Relaxed structures: Fm-3m Au(100) on P-43m Cu3TaSe4(100)

8 cells of Au(100) on 2 of Cu3TaSe4(100), with [010] along [011]; the film is strained by −3.4% and −3.4% in the plane and +5.1% along its normal. The learned potential PET-MAD placed the film on the substrate, for up to three pairs of terminations. DFT then relaxed up to 6 Å on each side of the interface, with the rest of the substrate held and the rest of the film rigid, and the same atoms of each slab alone.

The interface (Au48Cu24Se32Ta8), relaxed in r2SCAN+rVV10:
112
Lattice="5.6194 5.6194 0 -5.6194 5.6194 0 0 0 48" pbc="T T F"
Cu 2.8 2.812 6.806
Se 1.371 1.375 7.935
Se -1.388 4.231 7.898
Se 4.24 4.24 7.933
Se 1.387 7.006 7.894
Ta 2.807 8.429 9.231
Cu -0.005 2.867 9.332
Cu -2.756 5.614 9.328
Cu 2.743 5.622 9.329
Cu 0 8.363 9.329
Ta 2.806 2.809 9.381
Se 4.202 7.028 10.691
Se 1.407 9.823 10.693
Se 1.39 4.224 10.77
Se -1.399 7.009 10.767
Cu -2.81 2.81 12.128
Cu 2.81 2.81 12.128
Se 1.397 1.397 13.525
Se -1.397 4.222 13.525
Se 4.222 4.222 13.525
Se 1.397 7.017 13.525
Ta -2.81 2.81 14.938
Cu 0 2.81 14.938
Ta 2.81 2.81 14.938
Cu -2.81 5.619 14.938
Cu 2.81 5.619 14.938
Cu 0 8.429 14.938
Se -1.397 1.397 16.35
Se -4.222 4.222 16.35
Se 1.397 4.222 16.35
Se -1.397 7.017 16.35
Cu -2.81 2.81 17.748
Cu 2.81 2.81 17.748
Se 1.397 1.397 19.145
Se -1.397 4.222 19.145
Se 4.222 4.222 19.145
Se 1.397 7.017 19.145
Ta -2.81 2.81 20.557
Cu 0 2.81 20.557
Ta 2.81 2.81 20.557
Cu -2.81 5.619 20.557
Cu 2.81 5.619 20.557
Cu 0 8.429 20.557
Se -1.397 1.397 21.97
Se -4.222 4.222 21.97
Se 1.397 4.222 21.97
Se -1.397 7.017 21.97
Cu -2.807 2.811 23.324
Cu -2.807 8.43 23.379
Se -1.375 4.236 24.683
Se 1.387 7.001 24.684
Se -4.204 7.026 24.772
Se -1.403 9.83 24.77
Ta -2.803 2.808 26.062
Cu 0.015 2.861 26.12
Cu -2.747 5.626 26.121
Cu 2.761 5.61 26.119
Cu -0.001 8.376 26.121
Ta -2.803 8.428 26.225
Se -1.381 1.385 27.466
Se -4.222 4.229 27.469
Se 1.38 4.244 27.571
Se -1.366 6.993 27.571
Cu -2.799 2.806 28.805
Au 1.435 4.192 30.335
Au -1.41 7.037 30.335
Au -1.36 4.242 30.439
Au -4.21 7.012 30.423
Au 1.385 6.987 30.439
Au -1.386 9.836 30.423
Au -1.379 1.387 30.459
Au -4.216 4.223 30.46
Au -2.798 8.424 32.54
Au -2.798 2.805 32.616
Au 0.025 2.816 32.59
Au -5.608 5.615 32.586
Au -2.787 5.627 32.591
Au 0.012 5.615 32.553
Au 2.811 5.601 32.59
Au -0.001 8.414 32.591
Au -1.392 1.398 34.777
Au -4.207 4.213 34.777
Au -1.39 4.215 34.803
Au 1.418 4.208 34.771
Au -4.201 7.024 34.795
Au -1.398 7.023 34.771
Au 1.411 7.016 34.803
Au -1.398 9.826 34.795
Au -2.801 2.805 36.968
Au 0.009 2.805 36.968
Au -5.611 5.615 36.968
Au -2.801 5.615 36.968
Au 0.009 5.615 36.968
Au 2.818 5.615 36.968
Au -2.801 8.424 36.968
Au 0.009 8.424 36.968
Au -1.399 4.203 39.143
Au 1.41 4.203 39.143
Au -4.209 7.013 39.143
Au -1.399 7.013 39.143
Au 1.411 7.013 39.143
Au 4.22 7.013 39.143
Au -1.399 9.822 39.143
Au 1.41 9.822 39.143
Au 0.008 2.8 41.317
Au -2.802 5.609 41.317
Au 0.008 5.609 41.317
Au 2.817 5.609 41.317
Au -2.802 8.419 41.317
Au 0.008 8.419 41.317
Au 2.817 8.419 41.317
Au 0.008 11.229 41.317

The strained slab of Fm-3m Au(100) alone (Au48), relaxed in r2SCAN+rVV10:
48
Lattice="5.6194 5.6194 0 -5.6194 5.6194 0 0 0 24" pbc="T T F"
Au -1.395 1.402 6.575
Au -4.205 4.211 6.575
Au -1.395 4.211 6.575
Au 1.414 4.212 6.575
Au -4.204 7.021 6.575
Au -1.395 7.021 6.575
Au 1.415 7.021 6.575
Au -1.395 9.831 6.575
Au -2.802 2.805 8.719
Au 0.008 2.806 8.719
Au -5.613 5.616 8.717
Au -2.803 5.615 8.72
Au 0.006 5.616 8.719
Au 2.816 5.615 8.72
Au -2.802 8.425 8.718
Au 0.008 8.425 8.72
Au -1.4 1.401 10.909
Au -4.211 4.212 10.909
Au -1.401 4.211 10.909
Au 1.409 4.211 10.909
Au -4.21 7.021 10.908
Au -1.401 7.021 10.909
Au 1.409 7.021 10.909
Au -1.401 9.831 10.908
Au -2.807 2.806 13.076
Au 0.002 2.806 13.076
Au -5.617 5.616 13.076
Au -2.807 5.616 13.076
Au 0.002 5.616 13.076
Au 2.812 5.616 13.076
Au -2.807 8.426 13.076
Au 0.002 8.426 13.076
Au -1.406 4.204 15.251
Au 1.404 4.204 15.251
Au -4.215 7.014 15.251
Au -1.406 7.014 15.251
Au 1.404 7.014 15.251
Au 4.214 7.014 15.251
Au -1.406 9.824 15.251
Au 1.404 9.824 15.251
Au 0.001 2.801 17.425
Au -2.808 5.611 17.425
Au 0.001 5.611 17.425
Au 2.811 5.611 17.425
Au -2.808 8.42 17.425
Au 0.001 8.42 17.425
Au 2.811 8.42 17.425
Au 0.001 11.23 17.425
